Relaxed structures: P-4m2 AlInAs2(001) [zincblende (100)] on P63/mmc CuScO2(11-20)

4 cells of AlInAs2(001) on 1 of CuScO2(11-20), with [1-10] along [1-100]; the film is strained by −2.8% and −5.0% in the plane and +4.1% along its normal. The learned potential PET-MAD placed the film on the substrate, for up to three pairs of terminations. DFT then relaxed up to 6 Å on each side of the interface, with the rest of the substrate held and the rest of the film rigid, and the same atoms of each slab alone.

The interface (16 Al, 32 As, 24 Cu, 16 In, 48 O and 24 Sc atoms), relaxed in r2SCAN+rVV10:
160
Lattice="5.5636 0 0 0 11.3781 0 0 0 56" pbc="T T F"
O 1.075 1.029 7.1
O 1.072 4.646 7.11
O 4.488 6.72 7.104
O 4.487 10.335 7.11
Cu 1.067 2.837 7.24
Sc 2.779 5.684 7.22
Cu 4.499 8.527 7.243
Sc 2.78 11.372 7.22
Sc 5.561 5.685 8.534
Sc 5.562 11.375 8.532
O 3.709 1.027 8.649
Cu 3.661 2.841 8.702
O 3.707 4.657 8.654
O 1.852 6.717 8.65
Cu 1.897 8.531 8.703
O 1.853 10.347 8.654
O 0.929 1.013 10.238
Cu 0.94 2.843 10.219
O 0.928 4.675 10.241
O 4.634 6.702 10.239
Cu 4.628 8.533 10.219
O 4.635 10.365 10.239
Sc 2.781 0.001 10.29
Sc 2.781 5.688 10.29
Sc 0 0 11.834
O 3.709 1.02 11.834
Cu 3.709 2.845 11.834
O 3.709 4.669 11.834
Sc 0 5.689 11.834
O 1.855 6.709 11.834
Cu 1.855 8.534 11.834
O 1.855 10.358 11.834
Sc 2.782 0 13.44
O 0.927 1.02 13.44
Cu 0.927 2.845 13.44
O 0.927 4.669 13.44
Sc 2.782 5.689 13.44
O 4.636 6.709 13.44
Cu 4.636 8.534 13.44
O 4.636 10.358 13.44
Sc 0 0 15.046
O 3.709 1.02 15.046
Cu 3.709 2.845 15.046
O 3.709 4.669 15.046
Sc 0 5.689 15.046
O 1.855 6.709 15.046
Cu 1.855 8.534 15.046
O 1.855 10.358 15.046
Sc 2.782 0 16.652
O 0.927 1.02 16.652
Cu 0.927 2.845 16.652
O 0.927 4.669 16.652
Sc 2.782 5.689 16.652
O 4.636 6.709 16.652
Cu 4.636 8.534 16.652
O 4.636 10.358 16.652
Sc 0 0 18.258
O 3.709 1.02 18.258
Cu 3.709 2.845 18.258
O 3.709 4.669 18.258
Sc 0 5.689 18.258
O 1.855 6.709 18.258
Cu 1.855 8.534 18.258
O 1.855 10.358 18.258
O 0.92 1.028 19.858
Cu 0.909 2.848 19.851
O 0.929 4.669 19.863
Sc 2.783 5.69 19.861
O 4.64 6.71 19.864
Cu 4.643 8.532 19.869
O 4.635 10.353 19.852
Sc 2.778 11.377 19.861
O 3.716 1.026 21.441
Sc 0.012 5.71 21.444
O 1.842 10.368 21.429
Sc 5.558 11.367 21.436
Cu 3.758 2.842 21.46
O 3.728 4.661 21.456
O 1.868 6.692 21.472
Cu 1.845 8.531 21.498
Cu 4.652 8.49 22.993
O 4.596 10.31 23.015
Sc 2.766 0.041 23.086
O 0.852 1.006 23.125
Cu 0.786 2.812 23.079
O 0.905 4.62 23.086
Sc 2.809 5.627 23.084
O 4.651 6.67 23.085
Cu 1.723 8.524 24.304
O 1.763 10.296 24.379
O 1.744 6.731 24.49
Sc 0.027 5.616 24.604
Sc 5.559 11.174 24.569
O 3.789 0.984 24.657
Cu 3.884 2.905 24.751
O 3.732 4.792 24.764
In 2.777 6.26 26.38
In 2.654 0.957 26.578
As 4.219 8.27 27.029
As 0.826 4.928 27.294
As 0.767 10.798 27.287
As 4.201 2.738 27.416
Al 2.518 9.411 28.553
Al 5.3 6.713 28.661
Al 5.245 1.01 28.825
Al 2.487 3.823 28.777
As 3.885 5.308 30.116
As 1.129 8.103 30.087
As 3.807 10.885 30.086
As 1.116 2.405 30.177
In 2.487 0.988 31.772
In 5.269 3.832 31.772
In 2.487 6.676 31.772
In 5.269 9.521 31.772
As 3.876 2.411 33.433
As 1.095 5.256 33.433
As 3.876 8.1 33.433
As 1.095 10.945 33.433
Al 5.266 0.986 34.841
Al 2.485 3.83 34.841
Al 5.266 6.675 34.841
Al 2.485 9.519 34.841
As 1.093 2.409 36.248
As 3.875 5.253 36.248
As 1.093 8.098 36.248
As 3.875 10.942 36.248
In 2.487 0.988 37.911
In 5.269 3.832 37.911
In 2.487 6.676 37.911
In 5.269 9.521 37.911
As 3.876 2.411 39.572
As 1.095 5.256 39.572
As 3.876 8.1 39.572
As 1.095 10.945 39.572
Al 5.266 0.986 40.98
Al 2.485 3.83 40.98
Al 5.266 6.675 40.98
Al 2.485 9.519 40.98
As 1.093 2.409 42.387
As 3.875 5.253 42.387
As 1.093 8.098 42.387
As 3.875 10.942 42.387
In 2.487 0.988 44.05
In 5.269 3.832 44.05
In 2.487 6.676 44.05
In 5.269 9.521 44.05
As 3.895 2.421 45.706
As 1.08 5.242 45.702
As 3.895 8.11 45.706
As 1.08 10.931 45.702
Al 5.265 0.98 47.145
Al 2.484 3.829 47.133
Al 5.265 6.669 47.145
Al 2.484 9.518 47.133
As 1.418 2.091 48.614
As 3.541 5.572 48.617
As 1.418 7.78 48.614
As 3.541 11.261 48.617
In 5.254 3.824 48.899
In 5.254 9.513 48.899

The strained slab of P-4m2 AlInAs2(001) [zincblende (100)] alone (16 Al, 32 As and 16 In atoms), relaxed in r2SCAN+rVV10:
64
Lattice="5.5636 0 0 0 11.3781 0 0 0 35.84" pbc="T T F"
In 2.498 0.997 6.856
In 2.498 6.686 6.857
As 4.21 2.727 7.222
As 0.784 4.957 7.224
As 4.21 8.416 7.224
As 0.784 10.647 7.223
Al 5.279 0.998 8.715
Al 2.498 3.842 8.701
Al 5.279 6.687 8.715
Al 2.497 9.532 8.701
As 1.121 2.411 10.131
As 3.876 5.271 10.131
As 1.121 8.1 10.131
As 3.876 10.96 10.131
In 2.498 0.996 11.786
In 5.28 3.841 11.786
In 2.498 6.685 11.786
In 5.28 9.53 11.786
As 3.888 2.42 13.447
As 1.106 5.264 13.447
As 3.888 8.109 13.447
As 1.106 10.954 13.447
Al 5.278 0.994 14.856
Al 2.496 3.839 14.856
Al 5.278 6.683 14.856
Al 2.496 9.528 14.856
As 1.105 2.418 16.262
As 3.886 5.262 16.262
As 1.105 8.107 16.262
As 3.886 10.951 16.262
In 2.498 0.996 17.925
In 5.28 3.841 17.925
In 2.498 6.685 17.925
In 5.28 9.53 17.925
As 3.888 2.42 19.587
As 1.106 5.264 19.587
As 3.888 8.109 19.587
As 1.106 10.954 19.587
Al 5.278 0.994 20.995
Al 2.496 3.839 20.995
Al 5.278 6.683 20.995
Al 2.496 9.528 20.995
As 1.105 2.418 22.401
As 3.886 5.262 22.401
As 1.105 8.107 22.401
As 3.886 10.951 22.401
In 2.498 0.996 24.064
In 5.28 3.841 24.064
In 2.498 6.685 24.064
In 5.28 9.53 24.064
As 3.906 2.429 25.721
As 1.091 5.251 25.717
As 3.906 8.118 25.721
As 1.091 10.94 25.717
Al 2.496 3.837 27.148
Al 2.496 9.527 27.148
Al 5.276 0.989 27.16
Al 5.276 6.678 27.16
As 1.429 2.1 28.629
As 3.552 5.581 28.631
As 1.429 7.789 28.629
As 3.552 11.27 28.631
In 5.266 3.833 28.914
In 5.266 9.522 28.914
